Relaxed structures: I41/amd Sn(101) on R-3m Bi(0001)

8 cells of Sn(101) on 9 of Bi(0001), with [12-1] along [1-210]; the film is strained by +2.1% and +0.7% in the plane and −1.1% along its normal. The learned potential PET-MAD placed the film on the substrate, for up to three pairs of terminations. DFT then relaxed up to 6 Å on each side of the interface, with the rest of the substrate held and the rest of the film rigid, and the same atoms of each slab alone.

The interface (Bi54Sn80), relaxed in r2SCAN+rVV10:
134
Lattice="13.5711 0 0 -6.7855 11.7529 0 0 0 38.4" pbc="T T F"
Bi -0.006 2.616 7.28
Bi 4.518 2.616 7.28
Bi 9.041 2.616 7.28
Bi -2.268 6.534 7.28
Bi 2.256 6.534 7.28
Bi 6.78 6.534 7.28
Bi -4.53 10.451 7.28
Bi -0.006 10.451 7.28
Bi 4.518 10.451 7.28
Bi 4.516 0.007 8.881
Bi 9.04 0.007 8.881
Bi 13.564 0.007 8.881
Bi 2.254 3.925 8.881
Bi 6.778 3.925 8.881
Bi 11.302 3.925 8.881
Bi -0.007 7.842 8.881
Bi 4.516 7.842 8.881
Bi 9.04 7.842 8.881
Bi 2.259 1.305 11.427
Bi 6.783 1.305 11.427
Bi 11.306 1.305 11.427
Bi -0.003 5.223 11.427
Bi 4.521 5.223 11.427
Bi 9.044 5.223 11.427
Bi -2.265 9.14 11.427
Bi 2.259 9.14 11.427
Bi 6.783 9.14 11.427
Bi 0 2.62 13.043
Bi 4.517 2.626 13.041
Bi 9.045 2.602 13.048
Bi -2.27 6.52 13.034
Bi 2.263 6.527 13.036
Bi 6.777 6.532 13.025
Bi -4.543 10.446 13.03
Bi -0.006 10.441 13.041
Bi 4.511 10.451 13.039
Bi 9.103 -0.001 15.361
Bi 4.543 0.079 15.359
Bi 2.241 3.888 15.426
Bi 6.791 3.947 15.446
Bi 9.001 7.811 15.414
Bi 6.781 11.704 15.438
Bi -2.279 3.959 15.543
Bi 0.042 7.759 15.47
Bi 4.427 7.809 15.479
Bi -2.27 9.178 16.878
Bi 2.257 1.28 17.042
Bi 6.81 1.313 16.985
Bi 11.307 1.283 17.074
Bi 4.514 5.198 17.087
Bi 6.746 9.097 17.068
Bi 2.203 9.166 17.107
Bi 0.031 5.167 17.191
Bi 9.01 5.277 17.167
Sn 6.454 6.192 19.672
Sn 1.297 3.234 19.773
Sn 9.792 0.237 19.857
Sn 5.556 1.756 19.862
Sn 10.625 4.614 19.93
Sn 2.23 7.563 19.896
Sn 7.282 10.536 19.922
Sn -2.066 9.021 19.954
Sn -0.583 6.504 20.209
Sn 2.784 0.691 20.319
Sn 12.151 2.112 20.333
Sn 3.672 5.012 20.333
Sn 4.507 9.482 20.334
Sn 0.208 10.95 20.265
Sn 7.82 3.638 20.39
Sn 8.741 8.002 20.356
Sn 8.977 1.715 22.415
Sn 0.479 4.661 22.354
Sn 9.81 6.133 22.427
Sn 5.578 7.533 22.367
Sn 1.291 9.078 22.37
Sn 13.206 0.237 22.484
Sn 4.72 3.162 22.475
Sn -2.947 10.556 22.465
Sn 6.261 0.526 23.018
Sn 3.695 10.806 23.023
Sn 1.99 2.042 23.068
Sn 11.341 3.497 23.064
Sn 7.1 4.952 23.061
Sn 2.849 6.442 23.078
Sn -1.398 7.904 23.085
Sn 7.915 9.352 23.052
Sn 3.108 0.111 25.146
Sn 12.438 1.58 25.146
Sn 8.197 3.049 25.146
Sn 3.956 4.519 25.146
Sn -0.285 5.988 25.146
Sn 9.045 7.457 25.146
Sn 4.804 8.926 25.146
Sn 0.563 10.395 25.146
Sn 9.686 0.468 25.835
Sn 5.445 1.937 25.835
Sn 1.204 3.406 25.835
Sn 10.534 4.875 25.835
Sn 6.294 6.345 25.835
Sn 2.053 7.814 25.835
Sn -2.188 9.283 25.835
Sn 7.142 10.752 25.835
Sn 6.542 0.034 28.028
Sn 2.301 1.503 28.028
Sn 11.631 2.972 28.028
Sn 7.39 4.441 28.028
Sn 3.149 5.91 28.028
Sn -1.092 7.379 28.028
Sn 8.239 8.848 28.028
Sn 3.998 10.318 28.028
Sn 13.144 0.351 28.539
Sn 8.903 1.821 28.539
Sn 4.662 3.29 28.539
Sn 0.421 4.759 28.539
Sn 9.752 6.228 28.539
Sn 5.511 7.697 28.539
Sn 1.27 9.166 28.539
Sn -2.971 10.635 28.539
Sn 5.755 1.394 30.688
Sn 1.514 2.864 30.688
Sn 10.844 4.333 30.688
Sn 6.603 5.802 30.688
Sn 2.362 7.271 30.688
Sn -1.879 8.74 30.688
Sn 7.451 10.209 30.688
Sn 3.21 11.678 30.688
Sn 2.976 0.328 31.098
Sn 12.306 1.797 31.098
Sn 8.066 3.266 31.098
Sn 3.825 4.735 31.098
Sn -0.416 6.204 31.098
Sn 8.914 7.673 31.098
Sn 4.673 9.142 31.098
Sn 0.432 10.611 31.098

The strained slab of I41/amd Sn(101) alone (Sn80), relaxed in r2SCAN+rVV10:
80
Lattice="13.5711 0 0 -6.7855 11.7529 0 0 0 25.6" pbc="T T F"
Sn 9.845 0.204 7.336
Sn 5.603 1.674 7.336
Sn 1.362 3.143 7.336
Sn 10.692 4.612 7.336
Sn 6.452 6.081 7.336
Sn 2.21 7.551 7.337
Sn -2.03 9.019 7.337
Sn 7.3 10.488 7.337
Sn 2.831 0.605 7.572
Sn 12.161 2.074 7.573
Sn 7.92 3.543 7.573
Sn 3.679 5.012 7.573
Sn -0.562 6.481 7.572
Sn 8.769 7.949 7.572
Sn 4.528 9.419 7.572
Sn 0.287 10.889 7.572
Sn 13.163 0.28 9.754
Sn 8.922 1.749 9.754
Sn 4.681 3.219 9.754
Sn 0.44 4.688 9.754
Sn 9.77 6.157 9.754
Sn 5.529 7.626 9.754
Sn 1.288 9.096 9.754
Sn -2.953 10.564 9.754
Sn 6.235 0.537 10.317
Sn 1.994 2.006 10.317
Sn 11.324 3.475 10.317
Sn 7.083 4.944 10.317
Sn 2.842 6.414 10.317
Sn -1.399 7.883 10.317
Sn 7.931 9.351 10.317
Sn 3.691 10.821 10.317
Sn 3.105 0.11 12.453
Sn 12.435 1.579 12.453
Sn 8.194 3.049 12.453
Sn 3.953 4.518 12.453
Sn -0.288 5.987 12.453
Sn 9.042 7.456 12.453
Sn 4.801 8.925 12.453
Sn 0.56 10.394 12.453
Sn 9.684 0.467 13.142
Sn 5.443 1.937 13.142
Sn 1.202 3.406 13.142
Sn 10.532 4.875 13.142
Sn 6.291 6.344 13.142
Sn 2.05 7.813 13.142
Sn -2.191 9.282 13.142
Sn 7.139 10.751 13.142
Sn 6.54 0.033 15.335
Sn 2.299 1.502 15.335
Sn 11.629 2.971 15.335
Sn 7.388 4.44 15.335
Sn 3.147 5.909 15.335
Sn -1.094 7.379 15.335
Sn 8.236 8.848 15.335
Sn 3.995 10.317 15.335
Sn 13.142 0.351 15.846
Sn 8.901 1.82 15.846
Sn 4.66 3.289 15.846
Sn 0.419 4.758 15.846
Sn 9.749 6.227 15.846
Sn 5.508 7.696 15.846
Sn 1.267 9.165 15.846
Sn -2.974 10.634 15.846
Sn 5.752 1.393 17.995
Sn 1.511 2.863 17.995
Sn 10.841 4.332 17.995
Sn 6.6 5.801 17.995
Sn 2.359 7.27 17.995
Sn -1.882 8.739 17.995
Sn 7.448 10.208 17.995
Sn 3.207 11.677 17.995
Sn 2.974 0.327 18.405
Sn 12.304 1.796 18.405
Sn 8.063 3.265 18.405
Sn 3.822 4.734 18.405
Sn -0.419 6.203 18.405
Sn 8.911 7.672 18.405
Sn 4.67 9.141 18.405
Sn 0.429 10.61 18.405
